Relaxed surfaces of BaV8O16 (P-1)

Miller indices refer to the conventional cell with roughly a = 6.0 Å, b = 7.3 Å, c = 7.4 Å, alpha = 86.0°, beta = 77.1°, gamma = 78.5°. A slab's termination, or an adsorbate's site, needn't be the most stable one. Unless it was free, the lattice is the bulk crystal's, which may come from another functional.

A (011) slab with NH3 added as an adsorbate (4 Ba, 3 H, 1 N, 64 O and 32 V atoms, net moment 40 μB), relaxed in r2SCAN+U with the first 29 atoms held:
104
Lattice="9.8103 0 0 -0.0277 12.026 0 0 0 25.6705" pbc="T T F"
O 6.542 5.852 6.932
O 6.511 9.12 6.881
O 6.639 0.1 6.987
O 6.52 3.052 7.035
Ba 9.672 0.028 7.167
V 6.483 4.529 7.94
V 6.356 10.39 7.934
V 6.376 1.441 8.027
O 4.441 1.544 8
O 4.452 7.466 7.994
O 4.405 10.618 7.992
O 2.006 1.507 8.133
O 2.077 4.515 8.146
V 6.347 7.472 8.139
O 4.51 4.504 8.17
O 2.021 7.507 8.164
O 1.907 10.692 8.215
V 3.223 9.035 8.271
V 3.286 3.031 8.42
V 3.272 6.033 8.426
V 3.294 0.052 8.466
O 8.179 4.505 8.636
O 8.161 10.58 8.642
O 8.223 1.5 8.652
O 8.192 7.562 8.703
O 6.336 5.94 9.507
O 6.281 9.135 9.482
O 6.278 0.07 9.565
O 6.351 2.971 9.595
O 0.239 -0.001 9.881
V 8.114 2.997 9.919
V 8.181 6.107 9.916
V 7.98 0.009 10.038
O 0.214 3.029 9.964
V 1.4 4.503 9.99
O 0.207 5.999 9.988
V 1.441 7.557 10.033
V 8.068 9.043 9.978
O 0.215 9.108 9.973
V 1.436 1.494 10.094
O 2.955 3.004 10.105
O 2.946 6.027 10.115
O 2.829 9.126 10.08
V 1.408 10.514 10.129
O 3.002 0.02 10.156
O 8.135 1.498 11.194
O 8.025 4.493 11.245
O 8.044 7.587 11.192
O 7.941 10.545 11.238
Ba 4.9 4.593 11.493
Ba 4.775 10.405 11.715
O 1.632 4.55 11.932
O 1.591 10.601 11.928
O 1.539 1.574 11.972
O 1.554 7.541 11.981
O 6.651 3.053 13
V 8.207 4.584 13.024
O 6.708 0.093 13.051
V 8.204 1.597 13.06
V 1.683 3.066 13.141
O 6.766 5.96 13.05
O 9.419 0.036 13.19
V 1.448 0.1 13.243
O 9.376 6.022 13.218
V 1.483 6.058 13.163
V 8.081 7.571 13.16
V 1.398 9.034 13.23
O 6.733 9.079 13.22
O 9.393 9.08 13.217
V 8.166 10.564 13.205
O 9.401 3.079 13.282
O 3.287 0.087 13.635
O 3.372 3.047 13.583
O 3.294 5.966 13.63
O 3.271 9.108 13.628
O 1.416 1.597 14.515
O 1.436 4.527 14.512
O 1.489 7.535 14.501
O 1.434 10.587 14.528
V 6.376 0.076 14.738
V 6.344 3.027 14.697
V 6.393 6.025 14.845
O 5.084 7.503 14.942
V 3.294 7.625 14.927
O 5.122 10.651 14.932
O 7.65 1.596 15.029
O 7.699 4.413 14.95
V 3.174 10.705 15.044
O 7.575 10.67 15.048
O 7.574 7.514 15.072
V 6.356 9.082 15.069
V 3.263 1.622 15.199
O 5.21 1.551 15.195
O 5.199 4.482 15.165
V 3.245 4.717 15.201
Ba 9.777 3.059 15.996
O 3.102 0.128 16.165
O 2.993 3.033 16.172
O 3.114 6.026 16.219
O 3.271 9.108 16.228
H 4.028 9.065 16.843
N 6.194 9.12 16.99
H 6.265 9.992 17.501
H 6.576 8.382 17.57

A (011) slab with NH3 added as an adsorbate (4 Ba, 3 H, 1 N, 64 O and 32 V atoms, net moment 40 μB), relaxed in r2SCAN+U with the first 29 atoms held:
104
Lattice="9.8103 0 0 -0.0277 12.026 0 0 0 25.6705" pbc="T T F"
O 6.542 5.852 6.932
O 6.511 9.12 6.881
O 6.639 0.1 6.987
O 6.52 3.052 7.035
Ba 9.672 0.028 7.167
V 6.483 4.529 7.94
V 6.356 10.39 7.934
V 6.376 1.441 8.027
O 4.441 1.544 8
O 4.452 7.466 7.994
O 4.405 10.618 7.992
O 2.006 1.507 8.133
O 2.077 4.515 8.146
V 6.347 7.472 8.139
O 4.51 4.504 8.17
O 2.021 7.507 8.164
O 1.907 10.692 8.215
V 3.223 9.035 8.271
V 3.286 3.031 8.42
V 3.272 6.033 8.426
V 3.294 0.052 8.466
O 8.179 4.505 8.636
O 8.161 10.58 8.642
O 8.223 1.5 8.652
O 8.192 7.562 8.703
O 6.336 5.94 9.507
O 6.281 9.135 9.482
O 6.278 0.07 9.565
O 6.351 2.971 9.595
O 0.238 0.001 9.871
V 8.114 2.994 9.928
V 8.188 6.096 9.907
V 7.985 0.014 10.037
O 0.212 3.033 9.965
V 1.407 4.5 9.996
O 0.213 5.996 9.992
V 1.447 7.558 10.038
V 8.062 9.042 9.975
O 0.211 9.103 9.982
V 1.431 1.493 10.091
O 2.957 2.999 10.104
O 2.951 6.027 10.116
O 2.828 9.135 10.078
V 1.403 10.512 10.133
O 2.997 0.031 10.158
O 8.141 1.488 11.21
O 8.019 4.488 11.248
O 8.038 7.56 11.177
O 7.952 10.568 11.238
Ba 4.921 4.6 11.485
Ba 4.712 10.555 11.708
O 1.654 4.535 11.939
O 1.599 10.608 11.922
O 1.511 1.572 11.968
O 1.587 7.536 11.989
O 6.65 3.041 13.001
V 8.217 4.578 13.033
O 6.666 9.056 13.029
V 8.185 1.564 13.086
V 1.645 3.057 13.131
O 6.786 5.96 13.074
V 8.174 7.534 13.118
O 9.432 0.028 13.224
V 1.514 0.078 13.243
O 6.737 0.082 13.171
O 9.408 5.992 13.184
V 1.546 6.059 13.195
O 9.404 9.096 13.171
V 8.2 10.596 13.191
O 9.399 3.062 13.3
V 1.42 8.997 13.253
O 3.285 0.102 13.586
O 3.353 3.003 13.605
O 3.336 5.96 13.69
O 3.276 9.156 13.666
O 1.415 1.57 14.523
O 1.451 4.521 14.525
O 1.422 7.532 14.468
O 1.437 10.593 14.551
V 6.353 3.025 14.691
V 6.339 9.041 14.714
V 6.365 0.031 14.893
O 7.708 4.418 14.946
V 6.389 6.055 14.879
V 3.267 7.617 15.026
O 7.594 7.575 14.994
O 7.551 10.513 15.04
O 5.1 10.561 14.961
V 3.268 1.632 15.123
O 5.188 1.557 15.128
O 7.647 1.613 15.083
O 5.211 4.477 15.182
V 3.257 4.704 15.232
O 5.164 7.618 15.182
V 3.131 10.556 15.216
Ba 9.777 3.065 15.985
O 3.179 0.012 16.145
O 2.999 2.959 16.184
O 3.085 9.244 16.243
O 3.099 5.969 16.293
N 6.177 11.949 17.118
H 5.175 11.824 17.256
H 6.67 11.155 17.511
H 6.482 0.759 17.616

A (011) slab with NH3 added as an adsorbate (4 Ba, 3 H, 1 N, 64 O and 32 V atoms, net moment 40 μB), relaxed in r2SCAN+U with the first 29 atoms held:
104
Lattice="9.8103 0 0 -0.0277 12.026 0 0 0 25.6705" pbc="T T F"
O 6.542 5.852 6.932
O 6.511 9.12 6.881
O 6.639 0.1 6.987
O 6.52 3.052 7.035
Ba 9.672 0.028 7.167
V 6.483 4.529 7.94
V 6.356 10.39 7.934
V 6.376 1.441 8.027
O 4.441 1.544 8
O 4.452 7.466 7.994
O 4.405 10.618 7.992
O 2.006 1.507 8.133
O 2.077 4.515 8.146
V 6.347 7.472 8.139
O 4.51 4.504 8.17
O 2.021 7.507 8.164
O 1.907 10.692 8.215
V 3.223 9.035 8.271
V 3.286 3.031 8.42
V 3.272 6.033 8.426
V 3.294 0.052 8.466
O 8.179 4.505 8.636
O 8.161 10.58 8.642
O 8.223 1.5 8.652
O 8.192 7.562 8.703
O 6.336 5.94 9.507
O 6.281 9.135 9.482
O 6.278 0.07 9.565
O 6.351 2.971 9.595
O 0.236 0.002 9.87
V 8.109 2.996 9.925
V 8.184 6.099 9.911
V 7.984 0.014 10.032
O 0.211 3.036 9.967
V 1.409 4.501 9.999
O 0.212 5.997 9.994
V 1.446 7.553 10.039
V 8.07 9.035 9.976
O 0.208 9.1 9.979
V 1.431 1.498 10.091
O 2.958 3.003 10.104
O 2.951 6.028 10.117
O 2.825 9.131 10.077
V 1.397 10.514 10.125
O 2.995 0.03 10.156
O 8.133 1.495 11.2
O 8.027 7.551 11.185
O 7.963 10.561 11.226
O 8.019 4.494 11.26
Ba 4.91 4.644 11.554
Ba 4.698 10.499 11.66
O 1.658 4.536 11.943
O 1.595 10.605 11.913
O 1.516 1.575 11.966
O 1.584 7.538 11.989
O 6.665 3.049 13.003
V 8.186 4.59 13.036
O 6.671 9.073 13.035
O 6.688 0.073 13.054
V 8.22 1.579 13.072
V 1.648 3.058 13.132
V 8.147 7.54 13.147
O 9.437 0.037 13.2
V 1.536 0.072 13.238
O 6.817 5.964 13.175
O 9.402 5.991 13.207
V 1.506 6.066 13.197
O 9.4 9.097 13.177
V 8.213 10.6 13.164
O 9.407 3.069 13.311
V 1.422 9.002 13.255
O 3.296 0.096 13.571
O 3.355 2.997 13.605
O 3.278 9.164 13.648
O 3.323 5.962 13.677
O 1.426 1.564 14.52
O 1.459 4.52 14.538
O 1.426 7.536 14.47
O 1.439 10.592 14.535
V 6.36 0.038 14.737
V 6.358 3.006 14.695
V 6.347 9.068 14.723
O 7.644 1.544 15.032
O 7.711 4.363 15.014
V 3.288 7.626 14.989
O 7.611 7.624 15.029
O 5.107 10.592 14.99
O 7.542 10.587 15.02
V 3.272 1.632 15.141
O 5.198 4.447 15.116
V 6.438 6.04 15.068
O 5.169 7.652 15.132
O 5.208 1.522 15.173
V 3.268 4.709 15.203
V 3.137 10.564 15.223
Ba 9.785 3.016 15.99
O 3.13 0.014 16.132
O 3.009 2.971 16.184
O 3.086 9.239 16.229
O 3.19 5.972 16.298
N 6.106 6.143 17.247
H 5.086 6.189 17.279
H 6.468 7.001 17.647
H 6.399 5.372 17.834

A (011) slab (4 Ba, 64 O and 32 V atoms, net moment 40 μB), relaxed in r2SCAN+U with the first 29 atoms held:
100
Lattice="9.8103 0 0 -0.0277 12.026 0 0 0 25.6705" pbc="T T F"
O 6.542 5.852 6.932
O 6.511 9.12 6.881
O 6.639 0.1 6.987
O 6.52 3.052 7.035
Ba 9.672 0.028 7.167
V 6.483 4.529 7.94
V 6.356 10.39 7.934
V 6.376 1.441 8.027
O 4.441 1.544 8
O 4.452 7.466 7.994
O 4.405 10.618 7.992
O 2.006 1.507 8.133
O 2.077 4.515 8.146
V 6.347 7.472 8.139
O 4.51 4.504 8.17
O 2.021 7.507 8.164
O 1.907 10.692 8.215
V 3.223 9.035 8.271
V 3.286 3.031 8.42
V 3.272 6.033 8.426
V 3.294 0.052 8.466
O 8.179 4.505 8.636
O 8.161 10.58 8.642
O 8.223 1.5 8.652
O 8.192 7.562 8.703
O 6.336 5.94 9.507
O 6.281 9.135 9.482
O 6.278 0.07 9.565
O 6.351 2.971 9.595
O 0.237 0.002 9.877
V 8.113 2.997 9.929
V 8.186 6.095 9.911
V 7.983 0.015 10.034
O 0.213 3.033 9.973
V 1.41 4.501 10.001
O 0.214 5.997 10
V 1.448 7.555 10.042
V 8.069 9.038 9.973
O 0.211 9.102 9.984
V 1.433 1.496 10.095
O 2.96 3.001 10.103
O 2.954 6.028 10.116
O 2.829 9.131 10.077
V 1.401 10.515 10.131
O 2.999 0.03 10.156
O 8.128 1.496 11.203
O 8.034 7.561 11.18
O 7.959 10.561 11.23
O 8.018 4.491 11.254
Ba 4.926 4.601 11.502
Ba 4.708 10.499 11.666
O 1.672 4.535 11.942
O 1.612 10.605 11.917
O 1.533 1.575 11.968
O 1.596 7.536 11.991
O 6.66 3.041 13.013
V 8.23 4.582 13.041
O 6.699 0.07 13.067
V 8.227 1.575 13.077
V 1.677 3.056 13.138
O 6.803 5.966 13.094
V 8.183 7.542 13.129
O 6.676 9.069 13.054
O 9.446 0.038 13.198
V 1.548 0.073 13.244
O 9.42 5.994 13.187
V 1.562 6.059 13.199
O 9.417 9.099 13.172
V 8.223 10.595 13.17
O 9.423 3.069 13.294
V 1.448 9.001 13.261
O 3.308 0.097 13.578
O 3.381 3.001 13.61
O 3.349 5.962 13.691
O 3.295 9.156 13.661
O 1.436 1.571 14.521
O 1.469 4.517 14.53
O 1.439 7.535 14.469
O 1.452 10.593 14.536
V 6.364 3.019 14.703
V 6.359 9.064 14.744
V 6.373 0.041 14.751
V 6.409 6.062 14.9
O 7.652 1.564 15.036
O 7.725 4.405 14.953
V 3.284 7.625 15.032
O 7.611 7.59 15.006
O 5.122 10.593 15.004
O 7.555 10.582 15.023
V 3.284 1.632 15.147
O 5.217 1.528 15.172
O 5.226 4.479 15.18
V 3.275 4.707 15.238
O 5.179 7.631 15.176
V 3.15 10.571 15.233
Ba 9.795 3.043 16.003
O 3.139 0.019 16.139
O 3.019 2.972 16.187
O 3.089 9.246 16.237
O 3.121 5.977 16.291
